Relaxed structures from a DFT study of these cases:
- a Si dangling bond (backed by one Ge, one O and one Si) with added F near the interface of HfO2/SiO2 on Si0.5Ge0.5(001) strained to Si
- a Si dangling bond (backed by one Ge, one O and one Si) near the interface of HfO2/SiO2 on Si0.5Ge0.5(001) strained to Si

They can include metastable forms and reference structures, such as a clean host or a free molecule. Learned potentials proposed many of the starting structures, and made any amorphous part.

A periodic cell (FGe40H4Hf33O130Si82, charge +1), relaxed in r2SCAN:
290
Lattice="10.8885 0 0 0 10.8885 0 1.0953 -0.3708 38.3968" pbc="T T T"
O 2.871 2.763 0.016
Si 4.049 3.889 0.137
O 8.339 8.149 0.066
Si 9.487 9.299 0.11
Si 2.018 7.082 0.202
Si 4.078 9.469 0.207
Si 1.613 1.758 0.257
Si 7.242 6.985 0.33
Si 7.511 1.841 0.401
Si 9.146 3.647 0.42
Si 0.258 8.142 1.38
Si 2.86 0.113 1.48
Si 8.509 0.081 1.542
Si 5.678 2.803 1.514
Ge 5.634 8.251 1.514
Si 3.038 5.509 1.561
Ge 0.095 2.821 1.667
Si 8.336 5.434 1.673
Si 4.279 1.437 2.866
Si 9.847 6.809 2.865
Ge 1.56 9.538 2.869
Ge 7.051 9.634 2.906
Ge 1.572 4.216 2.976
Ge 4.338 6.864 2.999
Ge 9.768 1.348 3.099
Ge 6.947 4.125 3.067
Si 8.507 8.223 4.183
Si 5.623 0.096 4.284
Si 2.944 2.772 4.3
Si 2.93 8.22 4.33
Ge 0.286 -0.015 4.438
Si 8.375 2.763 4.415
Si 0.187 5.51 4.404
Ge 5.636 5.527 4.495
Ge 7.232 6.89 5.664
Si 4.227 9.668 5.671
Ge 1.63 1.441 5.806
Ge 6.999 1.388 5.763
Ge 4.21 4.111 5.815
Si 9.724 4.123 5.801
Ge 1.58 6.861 5.769
Ge 9.71 9.533 5.779
Ge 6.039 8.641 6.815
Si 2.945 0.039 7.208
Si 8.408 0.076 7.176
Ge 5.619 2.74 7.195
Si 11.053 2.74 7.189
Si 2.826 5.436 7.208
Si 8.387 5.475 7.212
Ge 11.073 8.17 7.213
F 5.27 7.234 8.003
Ge 4.271 1.385 8.643
Si 9.723 1.39 8.587
Ge 1.511 4.071 8.617
Ge 6.973 4.126 8.618
Ge 1.568 9.551 8.608
Si 7.136 9.675 8.634
Ge 9.698 6.816 8.653
Si 4.023 6.504 8.889
Ge 5.68 0.015 10.032
Si 10.993 -0.034 9.98
Si 8.331 2.701 9.98
Si 2.923 2.769 10.03
Si 8.326 8.192 10.021
Ge 11.049 5.428 10.084
Si 2.886 8.169 10.055
Si 5.551 5.29 10.165
Ge 1.528 1.337 11.273
Ge 9.602 4.053 11.438
Ge 6.934 6.795 11.402
Ge 4.314 9.498 11.428
Ge 7.028 1.378 11.517
Ge 1.547 6.82 11.487
Si 9.66 9.518 11.457
Si 4.25 3.994 11.579
Si 2.925 0.06 12.67
Ge 11.027 2.62 12.732
Si 8.278 5.455 12.836
Si 11.02 8.172 12.843
Si 8.322 -0.07 12.931
Si 2.947 5.476 12.87
Ge 5.654 8.15 12.945
Si 5.617 2.67 12.964
Ge 1.523 4.045 14.057
Ge 1.608 9.585 14.057
Si 4.228 1.256 14.222
Si 9.666 6.797 14.195
Ge 9.726 1.264 14.279
Ge 6.953 4.104 14.344
Ge 4.186 6.85 14.402
Ge 7.016 9.504 14.505
Si 2.62 2.482 15.409
Si 10.878 5.203 15.386
Si 0.527 0.163 15.538
Si 8.687 2.955 15.525
Si 3.24 8.75 15.563
Si 5.034 10.386 15.572
Si 5.818 5.748 15.683
Si 8.24 7.811 15.797
O 1.539 1.377 15.944
O 9.798 4.086 15.975
O 7.026 6.766 16.09
H 0.748 5.864 16.467
O 3.081 3.286 16.737
O 8.15 2.183 16.85
O 11.187 10.23 16.933
H 5.282 -0.03 16.964
O 2.467 8.638 17.025
O 5.091 5.407 17.089
O 8.933 8.045 17.265
Si 1.274 9.339 17.905
O 6.482 3.56 18.227
Si 2.596 3.348 18.289
O 10.03 5.877 18.321
Si 7.854 2.709 18.359
O 1.072 3.951 18.379
Si 5.307 4.638 18.49
Si 9.788 7.465 18.537
O 11.224 8.209 18.57
O 9.238 3.438 18.825
O 2.682 1.859 18.882
O 3.822 4.178 18.98
Si 10.513 4.463 18.983
O 1.965 10.232 19.053
O 7.427 1.494 19.304
O 5.938 5.573 19.644
Si 2.078 0.744 19.873
O 8.996 7.719 19.952
O 0.582 1.277 20.227
O 6.677 10.059 20.311
O 10.752 4.717 20.546
Si 7.54 0.534 20.589
O 9.141 0.26 20.743
O 2.953 0.576 21.211
Si 6.407 5.184 21.152
Si 10.395 1.031 21.385
O 7.854 4.523 21.39
Si 9.214 7.986 21.548
Hf 6.016 8.797 21.657
O 5.31 4.144 21.777
O 6.411 6.659 21.845
O 10.399 8.941 21.877
O 7.099 1.198 21.982
O 3.279 5.749 21.99
O 10.04 2.415 22.226
Hf 9.736 4.461 22.162
O 4.162 8.226 22.195
O 9.34 6.576 22.399
O 7.885 8.575 22.384
O 2.874 3.135 22.5
Si 3.912 4.358 22.527
O 1.567 7.684 22.474
O 11.035 0.269 22.665
Si 3.033 7.178 22.693
O 5.4 10.281 22.909
Hf 3.173 1.029 23.128
Hf 0.707 9.224 23.44
O 11.313 4.812 23.468
O 2.595 9.948 23.613
Hf 7.607 6.643 23.667
Hf 6.597 0.846 23.873
O 4.927 1.963 23.916
O 1.602 1.804 24.054
O 6.493 5.012 24.142
O 3.859 4.598 24.182
Hf 10.45 1.532 24.289
O 8.425 1.981 24.334
O 8.882 4.864 24.273
O 3.368 7.206 24.368
O 5.9 7.623 24.358
Hf 1.863 3.821 24.497
Hf 4.451 9.193 24.456
O 11.483 7.823 24.98
Hf 10.454 6.028 25.06
O 8.759 7.456 25.113
O 10.653 10.594 25.06
O 6.236 10.146 25.222
Hf 7.523 3.607 25.336
Hf 5.061 5.926 25.306
O 3.732 0.337 25.374
O 11.018 3.073 25.581
O 1.403 5.476 25.79
O 6.602 1.67 25.878
Hf 4.564 2.203 26.049
O 2.735 3.006 26.222
O 5.609 4.014 26.253
Hf 2.175 7.315 26.331
O 3.734 8.771 26.355
O 6.724 6.272 26.641
O 3.782 6.025 26.83
O 8.62 9.771 26.848
O 9.812 5.993 26.933
Hf 6.835 -0.247 27.086
Hf 8.32 7.589 27.107
Hf 10.539 10.418 27.112
O 1.472 0.775 27.172
O 8.018 3.757 27.227
O 1.299 9.118 27.189
Hf 3.037 10.474 27.223
O 9.944 1.452 27.352
Hf 0.959 2.715 27.478
O 4.709 0.887 27.674
O 6.518 8.808 27.878
Hf 6.531 4.916 28.211
O 9.995 7.946 28.34
O 1.96 6.899 28.392
O 7.288 1.131 28.517
O 10.411 3.912 28.526
O 2.263 3.79 28.641
Hf 8.897 2.494 28.696
O 4.927 3.663 28.772
Hf 3.399 5.472 28.81
O 8.045 6.173 28.87
Hf 9.977 5.855 29.069
O 5.247 6.384 29.169
O 2.79 9.717 29.183
O 10.64 10.334 29.198
Hf 0.856 8.514 29.295
Hf 5.621 1.88 29.523
O 0.949 1.866 29.67
O 7.32 3.471 29.724
Hf 5.795 8.322 29.708
O 5.43 10.476 29.974
O 3.755 1.503 30.223
O 11.088 6.942 30.438
Hf 2.383 2.968 30.518
O 9.299 1.882 30.595
O 2.932 5.115 30.701
O 7.412 8.207 30.691
Hf 3.627 10.358 30.832
Hf 10.923 0.492 30.904
O 9.559 4.668 31.057
O 4.426 8.464 31.204
O 0.951 9.365 31.206
O 5.876 2.506 31.559
Hf 7.952 3.245 31.708
O 1.972 0.861 31.927
O 1.082 3.692 31.968
Si 10.603 4.506 32.269
Si 7.737 8.411 32.258
O 3.526 3.384 32.392
O 7.106 4.93 32.402
Hf 11.189 7.869 32.449
O 9.198 7.852 32.535
O 9.906 0.097 32.601
O 2.419 7.215 32.576
O 7.484 9.958 32.634
Si 4.857 2.606 32.831
Hf 2.536 5.188 32.769
O 11.258 5.815 32.94
O 7.831 1.715 32.957
O 3.246 9.843 33.015
O 6.526 7.596 33.075
Si 8.432 0.252 33.238
O 4.289 1.128 33.223
Si 2.779 0.479 33.308
O 4.753 5.946 33.265
Hf 4.086 7.955 33.262
O 9.791 3.583 33.373
Si 6.402 5.943 33.409
O 5.465 3.332 34.164
O 11.239 8.719 34.248
O 1.958 0.78 34.633
O 2.455 5.205 34.738
O 7.216 5.85 34.828
O 8.286 0.074 34.867
Si 10.011 3.44 35.027
O 3.445 7.629 35.13
O 11.531 2.883 35.392
O 8.813 2.526 35.58
O 9.68 4.924 35.569
O 9.296 7.478 35.574
Si 1.983 1.963 35.747
O 3.511 2.557 35.66
Si 5.137 2.814 35.685
Si 2.474 6.464 35.744
Si 10.796 8.146 35.676
O 6.218 1.586 35.842
Si 8.528 6.064 35.769
Si 7.83 1.258 35.861
O 11.862 6.995 36.077
O 5.469 3.821 36.937
O 10.845 9.242 36.918
O 1.898 1.269 37.218
O 2.925 5.896 37.21
O 7.933 5.974 37.286
O 8.163 0.8 37.372
H 5.792 9.666 37.379
H 10.731 3.721 37.499
O 4.079 7.961 38.178

A periodic cell (FGe40H4Hf33O130Si82, charge +1), relaxed in r2SCAN:
290
Lattice="10.8885 0 0 0 10.8885 0 1.0953 -0.3708 38.3968" pbc="T T T"
O 2.873 2.76 0.018
Si 4.054 3.883 0.139
O 8.342 8.149 0.067
Si 9.493 9.296 0.112
Si 2.021 7.078 0.204
Si 4.081 9.464 0.207
Si 1.616 1.754 0.257
Si 7.245 6.984 0.33
Si 7.515 1.838 0.401
Si 9.149 3.645 0.42
Si 0.26 8.135 1.387
Si 2.865 0.109 1.48
Si 8.515 0.078 1.54
Si 5.681 2.795 1.517
Ge 5.635 8.246 1.515
Si 3.046 5.506 1.561
Ge 0.098 2.818 1.666
Si 8.338 5.432 1.672
Si 4.284 1.426 2.872
Si 9.844 6.805 2.872
Ge 1.57 9.532 2.87
Ge 7.056 9.633 2.901
Ge 1.577 4.213 2.973
Ge 4.343 6.859 3.004
Ge 9.773 1.345 3.098
Ge 6.948 4.124 3.063
Si 8.502 8.221 4.186
Si 5.629 0.085 4.287
Si 2.948 2.768 4.298
Si 2.945 8.222 4.34
Ge 0.294 -0.02 4.432
Si 8.378 2.764 4.408
Si 0.192 5.505 4.401
Ge 5.647 5.526 4.499
Ge 7.22 6.913 5.68
Si 4.277 9.637 5.693
Ge 1.641 1.429 5.803
Ge 7.001 1.388 5.752
Ge 4.214 4.109 5.813
Si 9.73 4.117 5.795
Ge 1.582 6.861 5.768
Ge 9.715 9.531 5.769
Si 5.955 8.509 6.869
Si 8.402 0.069 7.149
Si 2.965 0.026 7.2
Ge 5.619 2.734 7.191
Si 11.045 2.717 7.181
Si 2.801 5.411 7.205
Si 8.393 5.477 7.198
Ge 11.071 8.167 7.212
F 5.147 7.282 7.838
Ge 4.265 1.387 8.643
Si 9.706 1.375 8.576
Ge 1.492 4.049 8.617
Ge 6.978 4.128 8.602
Ge 1.566 9.556 8.598
Ge 7.096 9.626 8.601
Ge 9.702 6.807 8.653
Si 3.969 6.492 8.896
Ge 5.659 0.023 10.044
Si 10.99 -0.033 9.973
Si 8.328 2.7 9.972
Si 2.92 2.771 10.027
Si 8.341 8.177 10.034
Si 5.564 5.32 10.133
Ge 11.046 5.419 10.083
Si 2.876 8.182 10.058
Ge 1.525 1.336 11.269
Ge 9.598 4.047 11.437
Ge 6.941 6.796 11.409
Ge 4.308 9.499 11.438
Ge 7.028 1.379 11.512
Ge 1.544 6.816 11.484
Si 9.665 9.52 11.455
Si 4.255 4.016 11.555
Si 2.914 0.059 12.673
Ge 11.026 2.618 12.73
Si 8.275 5.447 12.841
Si 11.02 8.172 12.841
Si 8.323 -0.068 12.927
Si 5.615 2.682 12.948
Si 2.95 5.48 12.866
Ge 5.654 8.15 12.945
Ge 1.523 4.047 14.05
Ge 1.602 9.583 14.062
Si 4.226 1.266 14.208
Si 9.665 6.796 14.191
Ge 9.725 1.264 14.278
Ge 6.947 4.102 14.348
Ge 4.185 6.854 14.403
Ge 7.017 9.508 14.501
Si 2.62 2.486 15.403
Si 10.878 5.203 15.381
Si 0.524 0.165 15.54
Si 8.686 2.953 15.525
Si 3.242 8.758 15.562
Si 5.035 10.397 15.563
Si 5.816 5.751 15.684
Si 8.241 7.813 15.794
O 1.542 1.377 15.937
O 9.798 4.085 15.969
O 7.026 6.768 16.086
H 0.748 5.863 16.463
O 3.081 3.289 16.733
O 8.155 2.179 16.852
O 11.189 10.238 16.939
H 5.283 -0.014 16.952
O 2.473 8.649 17.026
O 5.088 5.414 17.09
O 8.935 8.046 17.262
Si 1.276 9.343 17.907
O 6.487 3.567 18.215
Si 2.598 3.348 18.286
O 10.033 5.878 18.318
Si 7.856 2.712 18.358
O 1.075 3.952 18.377
Si 5.309 4.64 18.487
Si 9.791 7.466 18.534
O 11.227 8.209 18.566
O 9.241 3.44 18.824
O 2.684 1.858 18.876
O 3.825 4.176 18.978
Si 10.516 4.465 18.982
O 1.965 10.233 19.06
O 7.422 1.504 19.307
O 5.94 5.572 19.643
Si 2.082 0.748 19.874
O 8.999 7.721 19.948
O 0.587 1.285 20.228
O 6.681 10.063 20.31
O 10.754 4.72 20.544
Si 7.543 0.538 20.588
O 9.145 0.267 20.734
O 2.958 0.582 21.21
Si 6.41 5.187 21.151
Si 10.397 1.036 21.383
O 7.857 4.526 21.39
Si 9.217 7.99 21.545
Hf 6.018 8.802 21.656
O 5.312 4.148 21.777
O 6.414 6.663 21.843
O 10.402 8.945 21.872
O 7.106 1.199 21.985
O 3.282 5.753 21.988
O 10.041 2.419 22.225
Hf 9.739 4.464 22.161
O 4.164 8.229 22.191
O 9.343 6.58 22.397
O 7.888 8.579 22.382
O 2.876 3.139 22.501
Si 3.914 4.362 22.527
O 1.57 7.687 22.472
O 11.034 0.271 22.664
Si 3.036 7.182 22.691
O 5.402 10.285 22.908
Hf 3.176 1.032 23.129
Hf 0.709 9.227 23.438
O 11.316 4.815 23.466
O 2.597 9.951 23.611
Hf 7.611 6.647 23.665
Hf 6.6 0.849 23.874
O 4.93 1.966 23.916
O 1.604 1.807 24.052
O 6.496 5.016 24.14
O 3.862 4.603 24.181
Hf 10.452 1.534 24.289
O 8.428 1.985 24.334
O 8.885 4.868 24.271
O 3.372 7.211 24.366
O 5.903 7.627 24.355
Hf 1.866 3.824 24.496
Hf 4.454 9.197 24.455
O 11.486 7.826 24.978
Hf 10.456 6.031 25.059
O 8.762 7.459 25.112
O 10.656 10.596 25.059
O 6.238 10.148 25.222
Hf 7.526 3.61 25.335
Hf 5.064 5.93 25.304
O 3.735 0.339 25.372
O 11.021 3.076 25.58
O 1.406 5.479 25.789
O 6.605 1.673 25.879
Hf 4.568 2.206 26.05
O 2.738 3.008 26.22
O 5.612 4.016 26.251
Hf 2.178 7.318 26.33
O 3.738 8.774 26.354
O 6.727 6.274 26.64
O 3.785 6.028 26.829
O 8.623 9.773 26.847
O 9.815 5.995 26.933
Hf 6.838 -0.246 27.087
Hf 8.323 7.591 27.107
Hf 10.542 10.42 27.111
O 1.476 0.776 27.17
O 8.021 3.759 27.226
O 1.302 9.12 27.188
Hf 3.04 10.476 27.223
O 9.947 1.454 27.351
Hf 0.962 2.717 27.477
O 4.712 0.887 27.673
O 6.522 8.808 27.878
Hf 6.534 4.918 28.21
O 9.998 7.948 28.34
O 1.964 6.901 28.39
O 7.291 1.133 28.517
O 10.414 3.914 28.525
O 2.267 3.792 28.639
Hf 8.901 2.496 28.695
O 4.93 3.662 28.768
Hf 3.402 5.474 28.809
O 8.047 6.175 28.869
Hf 9.98 5.856 29.069
O 5.25 6.385 29.167
O 2.792 9.719 29.182
O 10.644 10.336 29.197
Hf 0.859 8.515 29.294
Hf 5.624 1.881 29.523
O 0.953 1.867 29.669
O 7.324 3.472 29.723
Hf 5.799 8.322 29.708
O 5.434 10.476 29.973
O 3.758 1.504 30.221
O 11.091 6.942 30.437
Hf 2.387 2.969 30.517
O 9.303 1.883 30.594
O 2.935 5.116 30.699
O 7.415 8.207 30.691
Hf 3.631 10.358 30.831
Hf 10.926 0.493 30.904
O 9.563 4.668 31.057
O 4.429 8.464 31.203
O 0.953 9.365 31.205
O 5.88 2.506 31.559
Hf 7.956 3.245 31.709
O 1.976 0.861 31.926
O 1.086 3.693 31.967
Si 10.607 4.506 32.269
Si 7.741 8.411 32.258
O 3.53 3.384 32.39
O 7.11 4.93 32.402
Hf 11.193 7.869 32.449
O 9.201 7.853 32.535
O 9.91 0.097 32.6
O 2.423 7.215 32.576
O 7.487 9.959 32.633
Si 4.861 2.606 32.831
Hf 2.54 5.188 32.768
O 11.262 5.815 32.94
O 7.835 1.715 32.957
O 3.25 9.843 33.014
O 6.529 7.596 33.076
Si 8.436 0.252 33.237
O 4.292 1.128 33.222
Si 2.782 0.479 33.308
O 4.757 5.946 33.264
Hf 4.09 7.955 33.262
O 9.796 3.582 33.373
Si 6.406 5.943 33.41
O 5.468 3.332 34.164
O 11.243 8.718 34.249
O 1.961 0.779 34.633
O 2.461 5.203 34.737
O 7.219 5.85 34.828
O 8.291 0.073 34.866
Si 10.014 3.439 35.027
O 3.45 7.626 35.131
O 11.535 2.882 35.392
O 8.816 2.525 35.58
O 9.684 4.922 35.569
O 9.3 7.477 35.574
Si 1.987 1.961 35.748
O 3.514 2.554 35.66
Si 5.14 2.812 35.686
Si 2.479 6.461 35.744
Si 10.801 8.144 35.676
O 6.221 1.583 35.839
Si 8.532 6.064 35.769
Si 7.834 1.256 35.861
O 11.866 6.992 36.074
O 5.474 3.816 36.938
O 10.853 9.237 36.92
O 1.902 1.266 37.217
O 2.928 5.893 37.211
O 7.938 5.972 37.286
O 8.165 0.798 37.372
H 5.796 9.658 37.377
H 10.735 3.719 37.5
O 4.076 7.961 38.179

A periodic cell (FGe40H4Hf33O130Si82, net moment 1 μB), relaxed in r2SCAN:
290
Lattice="10.8885 0 0 0 10.8885 0 1.0953 -0.3708 38.3968" pbc="T T T"
O 8.328 8.106 0.03
Si 4.062 3.846 0.141
Si 9.477 9.255 0.123
Si 1.987 7.043 0.227
Si 4.048 9.424 0.206
Si 1.617 1.728 0.253
Si 7.234 6.941 0.325
Si 7.508 1.795 0.413
Si 9.142 3.605 0.42
Si 0.221 8.098 1.425
Si 2.847 0.078 1.478
Si 5.669 2.735 1.528
Si 3.067 5.482 1.546
Ge 5.614 8.194 1.492
Si 8.501 0.03 1.551
Ge 0.097 2.784 1.66
Si 8.332 5.395 1.668
Si 4.277 1.359 2.886
Ge 1.606 4.181 2.931
Si 9.789 6.774 2.917
Ge 1.553 9.51 2.879
Ge 7.039 9.561 2.889
Ge 4.332 6.838 3.019
Ge 9.769 1.31 3.095
Ge 6.949 4.076 3.051
Si 2.946 2.732 4.282
Si 0.234 5.472 4.348
Si 8.408 8.16 4.267
Si 5.595 10.845 4.275
Si 8.372 2.721 4.409
Si 2.933 8.217 4.356
Ge 5.657 5.483 4.479
Ge 0.276 10.838 4.45
Ge 6.974 1.281 5.682
Si 9.791 4.099 5.727
Ge 1.644 1.413 5.8
Ge 4.199 4.103 5.779
Ge 1.579 6.833 5.753
Ge 7.073 6.891 5.805
Si 4.288 9.546 5.771
Ge 9.686 9.491 5.78
Ge 5.598 2.662 7.09
Si 8.495 5.5 7.093
Si 2.98 0.03 7.198
Si 8.366 0.02 7.155
Si 11.071 2.726 7.172
Si 2.904 5.493 7.199
Si 5.632 8.206 7.196
Ge 11.083 8.159 7.214
Ge 7.598 3.548 8.011
Si 9.767 1.302 8.557
Ge 1.546 4.116 8.572
Si 4.25 6.848 8.58
Ge 1.598 9.552 8.603
Ge 7.027 9.564 8.586
Ge 4.28 1.41 8.656
Ge 9.692 6.82 8.665
F 6.408 4.637 9.554
Ge 5.682 0.042 10.05
Si 11.041 -0.049 9.979
Si 8.443 2.599 9.997
Si 2.934 2.842 10.012
Si 2.944 8.187 10.008
Si 8.339 8.223 10.05
Ge 11.074 5.448 10.064
Si 5.369 5.68 10.272
Ge 1.525 1.404 11.248
Ge 9.589 4.105 11.41
Ge 1.555 6.882 11.45
Ge 4.281 9.565 11.435
Ge 7.017 1.423 11.521
Ge 6.932 6.945 11.5
Si 9.665 9.57 11.467
Si 4.163 4.163 11.574
Si 2.894 0.127 12.665
Ge 11.018 2.685 12.716
Si 8.256 5.499 12.83
Si 11.023 8.218 12.828
Si 8.31 -0.014 12.948
Si 5.591 2.791 12.894
Si 2.873 5.563 12.926
Ge 5.638 8.289 13.007
Ge 1.478 4.097 14.091
Ge 1.596 9.637 14.058
Si 4.218 1.35 14.17
Si 9.653 6.847 14.18
Ge 9.731 1.328 14.275
Ge 6.932 4.153 14.334
Ge 4.179 6.928 14.42
Ge 7.016 9.605 14.569
Si 2.613 2.532 15.4
Si 10.83 5.253 15.4
Si 0.521 0.214 15.54
Si 8.661 3.003 15.517
Si 3.245 8.836 15.566
Si 5.019 10.507 15.579
Si 5.813 5.801 15.678
Si 8.229 7.863 15.795
O 1.559 1.407 15.957
O 9.739 4.152 16.007
O 7.022 6.812 16.101
H 0.701 5.918 16.481
O 3.093 3.315 16.743
O 8.123 2.222 16.845
O 11.174 10.288 16.947
H 5.209 0.135 16.966
O 2.466 8.705 17.03
O 5.109 5.428 17.093
O 8.932 8.07 17.272
Si 1.263 9.387 17.901
Si 2.598 3.38 18.285
O 6.468 3.567 18.282
Si 7.85 2.728 18.359
O 1.069 3.973 18.377
O 10.031 5.906 18.353
Si 5.303 4.666 18.493
Si 9.789 7.497 18.536
O 11.221 8.248 18.572
O 9.233 3.458 18.833
O 2.689 1.897 18.899
O 3.813 4.22 18.987
Si 10.512 4.481 18.981
O 1.95 10.266 19.069
O 7.454 1.495 19.299
O 5.932 5.604 19.653
Si 2.079 0.778 19.876
O 8.998 7.749 19.96
O 0.586 1.318 20.242
O 6.69 10.068 20.316
Si 7.552 0.545 20.588
O 10.758 4.714 20.551
O 9.152 0.267 20.762
O 2.957 0.597 21.214
Si 6.409 5.196 21.15
Si 10.404 1.046 21.395
O 7.856 4.536 21.395
Si 9.216 7.998 21.554
Hf 6.025 8.802 21.651
O 5.314 4.154 21.778
O 6.415 6.666 21.857
O 10.397 8.951 21.899
O 7.102 1.21 21.981
O 3.282 5.758 21.992
O 10.041 2.423 22.247
Hf 9.741 4.469 22.16
O 4.172 8.232 22.208
O 9.343 6.584 22.403
O 7.885 8.582 22.395
O 2.876 3.145 22.506
Si 3.915 4.366 22.527
O 1.574 7.694 22.478
O 11.052 0.28 22.67
Si 3.039 7.185 22.697
O 5.41 10.283 22.908
Hf 3.177 1.035 23.129
Hf 0.715 9.232 23.448
O 11.319 4.818 23.472
O 2.605 9.955 23.616
Hf 7.612 6.644 23.671
Hf 6.604 0.85 23.87
O 4.932 1.965 23.918
O 1.61 1.809 24.062
O 6.499 5.012 24.143
O 3.865 4.605 24.183
Hf 10.456 1.536 24.296
O 8.431 1.98 24.34
O 8.887 4.868 24.279
O 3.373 7.21 24.373
O 5.907 7.621 24.371
Hf 1.87 3.826 24.499
Hf 4.461 9.195 24.455
O 11.491 7.825 24.985
Hf 10.46 6.03 25.064
O 8.767 7.458 25.119
O 10.66 10.592 25.061
O 6.248 10.145 25.219
Hf 7.529 3.607 25.337
Hf 5.069 5.925 25.309
O 3.744 0.335 25.38
O 11.025 3.077 25.585
O 1.41 5.478 25.794
O 6.607 1.669 25.879
Hf 4.572 2.199 26.054
O 2.744 3.006 26.222
O 5.616 4.011 26.253
Hf 2.185 7.315 26.334
O 3.745 8.771 26.358
O 6.735 6.264 26.643
O 3.79 6.023 26.832
O 9.82 5.989 26.936
O 8.629 9.766 26.851
Hf 6.842 -0.253 27.086
Hf 8.328 7.583 27.113
Hf 10.549 10.412 27.114
O 1.482 0.769 27.167
O 8.028 3.752 27.227
O 1.309 9.113 27.192
Hf 3.046 10.47 27.23
O 9.953 1.447 27.348
Hf 0.969 2.709 27.481
O 4.721 0.878 27.676
O 6.524 8.802 27.876
Hf 6.541 4.908 28.214
O 10.002 7.941 28.346
O 1.976 6.899 28.395
O 7.3 1.124 28.515
O 10.421 3.906 28.523
O 2.273 3.786 28.638
Hf 8.908 2.487 28.697
O 4.937 3.653 28.768
Hf 3.408 5.467 28.813
O 8.052 6.166 28.872
Hf 9.984 5.846 29.075
O 5.257 6.375 29.168
O 2.797 9.716 29.189
O 10.65 10.328 29.196
Hf 0.863 8.504 29.301
Hf 5.633 1.873 29.525
O 0.96 1.859 29.663
O 7.332 3.462 29.722
Hf 5.801 8.314 29.709
O 5.446 10.469 29.975
O 3.764 1.495 30.214
O 11.101 6.926 30.434
Hf 2.394 2.959 30.516
O 9.313 1.874 30.591
O 2.944 5.102 30.7
O 7.418 8.191 30.685
Hf 3.644 10.351 30.837
Hf 10.934 0.482 30.905
O 9.569 4.659 31.049
O 4.434 8.454 31.201
O 0.946 9.351 31.208
O 5.884 2.496 31.553
Hf 7.963 3.232 31.713
O 1.981 0.845 31.916
O 1.089 3.677 31.961
Si 10.61 4.491 32.265
Si 7.744 8.39 32.255
O 3.532 3.366 32.388
O 7.108 4.918 32.386
O 9.204 7.828 32.523
Hf 11.196 7.855 32.461
O 9.912 0.084 32.592
O 2.425 7.199 32.575
O 7.494 9.938 32.624
Si 4.865 2.588 32.828
Hf 2.545 5.171 32.775
O 7.833 1.691 32.941
O 11.266 5.798 32.938
O 3.247 9.824 33.009
O 6.53 7.578 33.069
Si 8.439 0.233 33.234
O 4.297 1.102 33.195
Si 2.784 0.461 33.303
O 4.757 5.929 33.255
Hf 4.089 7.937 33.272
O 9.791 3.561 33.356
Si 6.407 5.924 33.403
O 5.475 3.308 34.158
O 11.229 8.711 34.248
O 1.959 0.76 34.621
O 2.471 5.183 34.736
O 7.22 5.825 34.815
O 8.296 0.051 34.857
Si 10.015 3.415 35.02
O 3.45 7.6 35.128
O 11.539 2.861 35.366
O 9.687 4.903 35.543
O 3.519 2.53 35.632
O 8.814 2.5 35.558
O 9.292 7.454 35.554
Si 1.99 1.941 35.743
Si 5.146 2.784 35.685
Si 10.789 8.126 35.68
O 6.223 1.549 35.816
Si 8.531 6.038 35.765
Si 2.474 6.437 35.753
Si 7.837 1.229 35.862
O 11.855 6.964 36.04
O 5.488 3.783 36.93
O 10.85 9.205 36.924
O 1.904 1.242 37.202
O 2.899 5.868 37.217
O 7.937 5.927 37.271
O 8.17 0.772 37.364
H 5.748 9.609 37.362
H 10.707 3.658 37.483
O 4.017 7.942 38.18
O 3.964 2.367 38.38
